Relaxed surfaces of Cu3Ge (Pmmn)

Miller indices refer to the conventional cell with roughly a = 4.2 Å, b = 5.2 Å, c = 4.5 Å. A slab's termination, or an adsorbate's site, needn't be the most stable one. Unless it was free, the lattice is the bulk crystal's, which may come from another functional.

A (100) slab (12 Cu and 4 Ge atoms), relaxed in r2SCAN:
16
Lattice="4.5273 0 0 0 5.2372 0 0 0 20.3994" pbc="T T F"
Ge 0.772 3.928 6.975
Cu 0.781 1.309 7.077
Cu 3.017 2.633 7.086
Cu 3.017 5.223 7.086
Ge 3.728 1.309 9.096
Cu 1.511 2.653 9.169
Cu 3.805 3.928 9.181
Cu 1.511 5.203 9.169
Cu 3.017 0.034 11.231
Cu 0.722 1.309 11.219
Cu 3.017 2.584 11.231
Ge 0.8 3.928 11.304
Cu 1.51 0.015 13.313
Cu 1.51 2.604 13.313
Cu 3.747 3.928 13.322
Ge 3.755 1.309 13.424

A (100) slab with S added as an adsorbate (24 Cu, 8 Ge and 1 S atoms), relaxed in r2SCAN with the first 16 atoms held:
33
Lattice="4.5273 5.2372 0 -4.5273 5.2372 0 0 0 20.3994" pbc="T T F"
Ge 0.772 3.928 5.725
Ge 0.772 9.165 5.725
Cu 0.781 1.309 5.827
Cu -1.51 2.633 5.836
Cu -1.51 5.223 5.836
Cu 3.017 5.223 5.836
Cu 0.781 6.546 5.827
Cu -1.51 7.87 5.836
Ge -0.8 1.309 7.846
Ge -0.8 6.546 7.846
Cu 1.511 2.653 7.919
Cu -0.722 3.928 7.931
Cu -3.017 5.203 7.919
Cu 1.511 5.203 7.919
Cu 1.511 7.89 7.919
Cu -0.722 9.165 7.931
Cu 0.738 1.323 10.004
Cu -1.479 2.63 10.039
Ge 0.802 3.928 10.033
Cu -1.479 5.226 10.039
Cu 2.993 5.283 9.979
Cu 0.738 6.533 10.004
Cu -1.534 7.81 9.979
Ge 0.778 9.165 10.029
Ge -0.775 1.275 12.14
Cu -3.022 5.24 12.082
Ge -0.775 6.581 12.14
Cu 1.505 7.853 12.082
Cu -0.735 9.165 12.053
Cu 1.549 2.571 12.15
Cu 1.549 5.285 12.15
Cu -0.827 3.928 12.272
S 0.855 3.928 13.764

A (100) slab with S added as an adsorbate (24 Cu, 8 Ge and 1 S atoms), relaxed in r2SCAN with the first 16 atoms held:
33
Lattice="4.5273 5.2372 0 -4.5273 5.2372 0 0 0 20.3994" pbc="T T F"
Ge 0.772 3.928 5.725
Ge 0.772 9.165 5.725
Cu 0.781 1.309 5.827
Cu -1.51 2.633 5.836
Cu -1.51 5.223 5.836
Cu 3.017 5.223 5.836
Cu 0.781 6.546 5.827
Cu -1.51 7.87 5.836
Ge -0.8 1.309 7.846
Ge -0.8 6.546 7.846
Cu 1.511 2.653 7.919
Cu -0.722 3.928 7.931
Cu -3.017 5.203 7.919
Cu 1.511 5.203 7.919
Cu 1.511 7.89 7.919
Cu -0.722 9.165 7.931
Cu 0.756 1.366 10.009
Cu -1.525 2.608 9.958
Cu -1.525 5.248 9.958
Cu 3.034 5.28 10.023
Cu 0.756 6.49 10.009
Cu -1.493 7.813 10.023
Ge 0.812 3.928 10.051
Ge 0.726 9.165 10.086
Cu -0.777 3.928 12.041
Ge -0.765 1.356 12.13
Cu -2.993 5.228 12.07
Ge -0.765 6.5 12.13
Cu 1.534 7.865 12.07
Cu 1.484 2.522 12.202
Cu 1.484 5.334 12.202
Cu -0.694 9.165 12.235
S 2.191 3.928 13.769
